Relaxed structures from a DFT study of the Σ93 (825)[11-2] symmetric tilt grain boundary in fcc Rh

They can include metastable forms and reference structures, such as a clean host or a free molecule. Learned potentials proposed many of the starting structures, and made any amorphous part.

The cleaved cell (Rh122, net moment 12.7 μB), relaxed in r2SCAN:
122
Lattice="4.6548 0 0 0 14.9631 0 0 0 37.6827" pbc="T T F"
Rh 1.956 11.544 6.903
Rh 2.714 6.954 7.086
Rh 3.473 2.361 7.291
Rh 4.268 12.705 7.437
Rh 0.387 8.12 7.607
Rh 1.149 3.514 7.808
Rh 1.93 13.907 7.987
Rh 2.719 9.338 8.102
Rh 3.484 4.746 8.299
Rh 4.26 0.158 8.53
Rh 0.378 10.526 8.706
Rh 1.142 5.934 8.877
Rh 1.914 1.333 9.084
Rh 2.723 11.732 9.341
Rh 3.494 7.146 9.511
Rh 4.258 2.549 9.716
Rh 0.399 12.953 9.932
Rh 1.184 8.365 10.102
Rh 1.947 3.778 10.308
Rh 2.726 14.169 10.521
Rh 3.512 9.579 10.688
Rh 4.271 4.974 10.879
Rh 0.398 0.398 11.121
Rh 1.186 10.777 11.304
Rh 1.953 6.185 11.475
Rh 2.718 1.593 11.699
Rh 3.505 11.984 11.872
Rh 4.276 7.398 12.029
Rh 0.379 2.805 12.238
Rh 1.169 13.193 12.47
Rh 1.944 8.605 12.645
Rh 2.694 3.993 12.863
Rh 3.473 14.378 13.087
Rh 4.26 9.809 13.237
Rh 0.366 5.213 13.402
Rh 1.146 0.627 13.67
Rh 1.946 11.025 13.847
Rh 2.718 6.438 14.002
Rh 3.476 1.828 14.266
Rh 4.272 12.236 14.454
Rh 0.39 7.642 14.592
Rh 1.138 3.017 14.817
Rh 1.938 13.417 15.075
Rh 2.724 8.855 15.223
Rh 3.482 4.254 15.415
Rh 4.252 14.636 15.666
Rh 0.386 10.054 15.785
Rh 1.142 5.454 15.906
Rh 1.94 0.856 16.273
Rh 2.752 11.263 16.432
Rh 3.527 6.693 16.569
Rh 4.236 2.05 16.872
Rh 0.384 12.458 17.021
Rh 1.151 7.886 17.108
Rh 1.865 3.291 17.273
Rh 2.743 13.634 17.684
Rh 3.557 9.121 17.847
Rh 4.33 4.552 18.001
Rh 0.41 14.835 18.214
Rh 1.97 5.69 18.326
Rh 1.209 10.289 18.282
Rh 0.526 2.166 19.539
Rh 2.846 3.108 19.507
Rh 1.92 8.044 19.514
Rh 1.172 12.609 19.512
Rh 2.766 0.535 19.555
Rh 4.247 6.836 19.601
Rh 3.518 11.323 19.775
Rh 1.939 5.647 20.707
Rh 1.158 10.242 20.772
Rh 0.4 14.807 20.841
Rh 4.312 4.495 21.063
Rh 3.528 9.04 21.243
Rh 2.735 13.599 21.368
Rh 1.872 3.255 21.773
Rh 1.143 7.836 21.94
Rh 0.373 12.424 22.015
Rh 4.232 2.015 22.163
Rh 3.508 6.647 22.465
Rh 2.732 11.222 22.594
Rh 1.937 0.822 22.759
Rh 1.139 5.418 23.13
Rh 0.386 10.016 23.26
Rh 4.246 14.598 23.387
Rh 3.479 4.209 23.652
Rh 2.72 8.809 23.837
Rh 1.92 13.375 23.976
Rh 1.129 2.976 24.239
Rh 0.375 7.589 24.466
Rh 4.253 12.178 24.59
Rh 3.467 1.777 24.776
Rh 2.708 6.385 25.048
Rh 1.945 10.982 25.208
Rh 1.154 0.587 25.384
Rh 0.375 5.178 25.655
Rh 4.27 9.772 25.814
Rh 3.485 14.344 25.954
Rh 2.705 3.953 26.174
Rh 1.955 8.566 26.384
Rh 1.171 13.15 26.546
Rh 0.376 2.757 26.789
Rh 4.274 7.363 27.004
Rh 3.499 11.959 27.152
Rh 2.713 1.558 27.335
Rh 1.941 6.145 27.575
Rh 1.171 10.739 27.741
Rh 0.378 0.336 27.919
Rh 4.247 4.922 28.163
Rh 3.494 9.517 28.345
Rh 2.687 14.086 28.571
Rh 1.906 3.717 28.773
Rh 1.147 8.312 28.982
Rh 0.38 12.914 29.14
Rh 4.242 2.527 29.365
Rh 3.481 7.117 29.579
Rh 2.707 11.702 29.685
Rh 1.916 1.3 29.839
Rh 1.149 5.896 30.065
Rh 0.388 10.5 30.237
Rh 4.244 0.149 30.36
Rh 3.468 4.727 30.589
Rh 2.727 9.338 30.78

The cleaved cell (Rh122, net moment 2 μB), relaxed in r2SCAN:
122
Lattice="4.6548 0 0 0 14.9631 0 0 0 37.6827" pbc="T T F"
Rh 3.514 14.918 6.522
Rh 1.177 1.114 7.054
Rh 1.953 11.538 7.278
Rh 2.72 6.963 7.476
Rh 3.493 2.325 7.603
Rh 4.279 12.72 7.792
Rh 0.405 8.126 8.001
Rh 1.163 3.517 8.165
Rh 1.933 13.902 8.308
Rh 2.737 9.348 8.49
Rh 3.498 4.737 8.687
Rh 4.288 0.154 8.972
Rh 0.393 10.539 9.093
Rh 1.156 5.921 9.244
Rh 1.959 1.359 9.553
Rh 2.74 11.742 9.716
Rh 3.51 7.158 9.893
Rh 4.276 2.573 10.111
Rh 0.42 12.951 10.328
Rh 1.204 8.371 10.497
Rh 1.96 3.791 10.695
Rh 2.74 14.163 10.917
Rh 3.53 9.579 11.076
Rh 4.289 4.982 11.263
Rh 0.414 0.398 11.516
Rh 1.2 10.787 11.686
Rh 1.968 6.188 11.854
Rh 2.733 1.601 12.092
Rh 3.507 11.985 12.27
Rh 4.292 7.404 12.414
Rh 0.394 2.809 12.636
Rh 1.175 13.194 12.875
Rh 1.961 8.612 13.035
Rh 2.712 3.997 13.257
Rh 3.491 14.389 13.484
Rh 4.275 9.816 13.626
Rh 0.384 5.222 13.791
Rh 1.169 0.634 14.084
Rh 1.957 11.03 14.235
Rh 2.736 6.44 14.387
Rh 3.495 1.832 14.676
Rh 4.283 12.241 14.852
Rh 0.409 7.648 14.976
Rh 1.154 3.023 15.205
Rh 1.95 13.421 15.47
Rh 2.743 8.86 15.611
Rh 3.499 4.261 15.802
Rh 4.264 14.641 16.064
Rh 0.405 10.059 16.174
Rh 1.159 5.463 16.295
Rh 1.957 0.861 16.679
Rh 2.769 11.265 16.827
Rh 3.547 6.7 16.956
Rh 4.252 2.054 17.285
Rh 0.403 12.463 17.416
Rh 1.169 7.893 17.492
Rh 1.879 3.306 17.66
Rh 2.763 13.63 18.087
Rh 3.573 9.117 18.238
Rh 4.348 4.566 18.391
Rh 0.428 14.837 18.617
Rh 1.992 5.702 18.711
Rh 1.225 10.291 18.674
Rh 2.787 0.545 19.937
Rh 0.534 2.167 19.949
Rh 2.855 3.119 19.89
Rh 1.927 8.045 19.903
Rh 1.181 12.612 19.912
Rh 4.254 6.84 20.021
Rh 3.525 11.324 20.133
Rh 1.939 5.643 21.094
Rh 1.165 10.25 21.161
Rh 0.419 14.815 21.241
Rh 4.314 4.489 21.456
Rh 3.534 9.046 21.629
Rh 2.751 13.61 21.759
Rh 1.878 3.24 22.155
Rh 1.145 7.839 22.324
Rh 0.393 12.432 22.414
Rh 4.232 2.013 22.581
Rh 3.51 6.648 22.851
Rh 2.746 11.226 22.98
Rh 1.934 0.817 23.192
Rh 1.146 5.41 23.517
Rh 0.394 10.016 23.645
Rh 4.251 14.59 23.784
Rh 3.483 4.206 24.047
Rh 2.727 8.808 24.225
Rh 1.938 13.381 24.389
Rh 1.139 2.981 24.638
Rh 0.383 7.584 24.847
Rh 4.277 12.181 24.989
Rh 3.481 1.778 25.171
Rh 2.717 6.386 25.426
Rh 1.959 10.976 25.584
Rh 1.163 0.594 25.786
Rh 0.384 5.176 26.042
Rh 4.274 9.784 26.199
Rh 3.492 14.36 26.353
Rh 2.717 3.948 26.571
Rh 1.959 8.565 26.773
Rh 1.171 13.157 26.942
Rh 0.391 2.739 27.183
Rh 4.284 7.359 27.387
Rh 3.5 11.955 27.533
Rh 2.701 1.537 27.795
Rh 1.953 6.161 27.951
Rh 1.18 10.727 28.117
Rh 0.373 0.351 28.371
Rh 4.258 4.937 28.545
Rh 3.498 9.508 28.732
Rh 2.712 14.087 28.896
Rh 1.918 3.692 29.154
Rh 1.152 8.314 29.366
Rh 0.395 12.906 29.464
Rh 4.243 2.566 29.639
Rh 3.492 7.129 29.956
Rh 2.734 11.706 30.055
Rh 1.15 5.894 30.442
Rh 0.403 10.508 30.615
Rh 3.459 4.742 30.949
Rh 2.726 9.348 31.16
